Relaxed structures from a DFT study of H2O adsorbed on GaN(10-10), with one F on each top Ga and one H on each top N

They can include metastable forms and reference structures, such as a clean host or a free molecule. Learned potentials proposed many of the starting structures, and made any amorphous part.

A slab (F12Ga48H14N48O), relaxed in r2SCAN+rVV10 with the first 60 atoms held:
123
Lattice="10.8451 0 0 -4.9375 9.0948 0 0 0 29" pbc="T T F"
F 1.775 0.061 5
F 4.566 1.577 5.001
F 7.358 3.093 5.001
F -0.695 4.609 5
F 2.098 6.124 5
F 4.889 7.641 5
H 8.356 1.256 5.646
H 0.303 2.772 5.646
H 3.095 4.287 5.646
H 5.887 5.803 5.646
H -2.166 7.319 5.646
H 0.626 8.835 5.646
Ga 1.409 0.735 6.594
N 8.537 0.923 6.599
Ga 4.201 2.25 6.594
N 0.484 2.439 6.599
Ga 6.993 3.766 6.594
N 3.276 3.954 6.599
Ga -1.06 5.282 6.594
N 6.068 5.47 6.599
Ga 1.732 6.798 6.594
N -1.985 6.986 6.599
Ga 4.524 8.314 6.594
N 0.807 8.502 6.599
Ga 6.811 0.772 7.478
N 3.098 0.953 7.52
Ga -1.242 2.288 7.478
N 5.89 2.469 7.52
Ga 1.55 3.803 7.478
N -2.163 3.984 7.52
Ga 4.343 5.319 7.478
N 0.629 5.5 7.52
Ga -3.711 6.835 7.478
N 3.421 7.016 7.52
Ga -0.918 8.351 7.478
N -4.632 8.532 7.52
Ga 0 0 9.345
N 7.122 0.199 9.311
Ga 2.792 1.516 9.345
N -0.931 1.714 9.311
Ga 5.585 3.031 9.345
N 1.862 3.23 9.311
Ga -2.469 4.547 9.345
N 4.654 4.746 9.312
Ga 0.324 6.063 9.345
N -3.399 6.262 9.311
Ga 3.116 7.579 9.345
N -0.607 7.777 9.311
Ga 5.423 0 10.237
Ga 8.214 1.516 10.238
Ga 0.162 3.032 10.237
Ga 2.954 4.548 10.237
Ga 5.746 6.063 10.238
Ga -2.307 7.579 10.237
N 1.7 0.198 10.264
N 4.492 1.714 10.264
N 7.284 3.23 10.265
N -0.769 4.745 10.264
N 2.023 6.261 10.264
N 4.816 7.777 10.264
Ga 1.394 0.758 12.095
N 8.52 0.957 12.071
Ga 4.189 2.275 12.095
N 0.465 2.471 12.069
Ga 6.98 3.791 12.097
N 3.259 3.987 12.069
Ga -1.073 5.305 12.095
N 6.049 5.503 12.071
Ga 1.72 6.822 12.095
N -2.004 7.018 12.068
Ga 4.511 8.338 12.096
N 0.791 8.535 12.068
Ga 6.818 0.761 12.988
N 3.096 0.956 13.011
Ga -1.234 2.275 12.99
N 5.889 2.475 13.023
Ga 1.559 3.788 12.987
N -2.164 3.987 13.021
Ga 4.349 5.305 12.99
N 0.629 5.501 13.017
Ga -3.706 6.824 12.988
N 3.42 7.019 13.02
Ga -0.912 8.339 12.982
N 6.208 8.536 13.023
N 7.127 0.197 14.812
Ga 2.79 1.521 14.848
N -0.927 1.715 14.82
N 1.866 3.222 14.813
N 4.651 4.743 14.819
Ga 0.314 6.081 14.844
N 7.445 6.258 14.812
Ga 3.107 7.597 14.85
N -0.604 7.772 14.804
Ga -0.009 0.016 14.858
Ga 5.575 3.048 14.858
Ga -2.478 4.564 14.85
N 1.713 0.161 15.709
Ga 8.225 1.497 15.737
N 4.516 1.683 15.709
Ga 0.175 3.018 15.733
N 7.303 3.201 15.733
Ga 2.958 4.53 15.733
N -0.753 4.72 15.722
Ga 5.757 6.045 15.737
N 2.036 6.235 15.721
Ga -2.294 7.562 15.727
N 4.829 7.746 15.732
Ga 0.492 9.075 15.727
H 1.637 0.468 16.687
H 4.3 1.914 16.687
H 7.123 3.534 16.686
H -0.929 5.049 16.676
H 1.856 6.561 16.676
H 4.648 8.078 16.685
F 8.594 0.837 17.338
F 6.109 5.376 17.338
F -1.935 6.902 17.332
F 0.85 8.415 17.332
F 0.522 2.462 17.38
F 3.236 3.934 17.379
O 2.984 1.158 18.107
H 2.54 1.976 18.367
H 3.231 0.7 18.915

A slab (F12Ga48H14N48O), relaxed in r2SCAN+rVV10 with the first 60 atoms held:
123
Lattice="10.8451 0 0 -4.9375 9.0948 0 0 0 29" pbc="T T F"
F 1.775 0.061 5
F 4.566 1.577 5.001
F 7.358 3.093 5.001
F -0.695 4.609 5
F 2.098 6.124 5
F 4.889 7.641 5
H 8.356 1.256 5.646
H 0.303 2.772 5.646
H 3.095 4.287 5.646
H 5.887 5.803 5.646
H -2.166 7.319 5.646
H 0.626 8.835 5.646
Ga 1.409 0.735 6.594
N 8.537 0.923 6.599
Ga 4.201 2.25 6.594
N 0.484 2.439 6.599
Ga 6.993 3.766 6.594
N 3.276 3.954 6.599
Ga -1.06 5.282 6.594
N 6.068 5.47 6.599
Ga 1.732 6.798 6.594
N -1.985 6.986 6.599
Ga 4.524 8.314 6.594
N 0.807 8.502 6.599
Ga 6.811 0.772 7.478
N 3.098 0.953 7.52
Ga -1.242 2.288 7.478
N 5.89 2.469 7.52
Ga 1.55 3.803 7.478
N -2.163 3.984 7.52
Ga 4.343 5.319 7.478
N 0.629 5.5 7.52
Ga -3.711 6.835 7.478
N 3.421 7.016 7.52
Ga -0.918 8.351 7.478
N -4.632 8.532 7.52
Ga 0 0 9.345
N 7.122 0.199 9.311
Ga 2.792 1.516 9.345
N -0.931 1.714 9.311
Ga 5.585 3.031 9.345
N 1.862 3.23 9.311
Ga -2.469 4.547 9.345
N 4.654 4.746 9.312
Ga 0.324 6.063 9.345
N -3.399 6.262 9.311
Ga 3.116 7.579 9.345
N -0.607 7.777 9.311
Ga 5.423 0 10.237
Ga 8.214 1.516 10.238
Ga 0.162 3.032 10.237
Ga 2.954 4.548 10.237
Ga 5.746 6.063 10.238
Ga -2.307 7.579 10.237
N 1.7 0.198 10.264
N 4.492 1.714 10.264
N 7.284 3.23 10.265
N -0.769 4.745 10.264
N 2.023 6.261 10.264
N 4.816 7.777 10.264
Ga 1.397 0.758 12.095
N 8.517 0.954 12.069
Ga 4.188 2.275 12.096
N 0.468 2.472 12.068
Ga 6.978 3.789 12.096
N 3.258 3.988 12.07
Ga -1.071 5.306 12.095
N 6.05 5.502 12.07
Ga 1.719 6.822 12.096
N -2.002 7.019 12.069
Ga 4.511 8.337 12.095
N 0.788 8.534 12.07
Ga 6.816 0.76 12.988
N 3.096 0.955 13.02
Ga -1.235 2.276 12.982
N 5.885 2.473 13.023
Ga 1.557 3.793 12.987
N -2.165 3.987 13.011
Ga 4.35 5.306 12.99
N 0.628 5.507 13.023
Ga -3.702 6.819 12.987
N 3.42 7.019 13.02
Ga -0.912 8.337 12.99
N -4.632 8.532 13.017
Ga -0.009 0.017 14.844
N 7.121 0.194 14.812
Ga 2.783 1.533 14.85
N -0.927 1.708 14.804
N 1.865 3.228 14.812
Ga -2.472 4.552 14.847
N 4.657 4.746 14.82
N -3.395 6.253 14.813
Ga 3.106 7.596 14.85
N -0.61 7.775 14.819
Ga 5.575 3.047 14.858
Ga 0.314 6.079 14.858
N 1.713 0.171 15.722
Ga 8.228 1.499 15.726
N 4.505 1.682 15.733
Ga 0.168 3.011 15.727
N 7.297 3.192 15.707
Ga 2.963 4.528 15.737
N -0.745 4.714 15.709
Ga 5.759 6.049 15.734
N 2.042 6.233 15.733
Ga -2.302 7.56 15.734
N 4.831 7.751 15.722
Ga 0.496 9.076 15.737
H 1.533 0.498 16.677
H 4.325 2.014 16.686
H 7.223 3.499 16.686
H -0.962 4.946 16.687
H 1.862 6.565 16.686
H 4.655 8.08 16.677
F 8.585 0.84 17.332
F 0.527 2.351 17.332
F 3.333 3.869 17.338
F 0.848 8.407 17.338
F 6.107 5.492 17.38
F -2.022 6.962 17.378
O 8.569 4.171 18.106
H 8.123 4.984 18.38
H 8.817 3.7 18.906
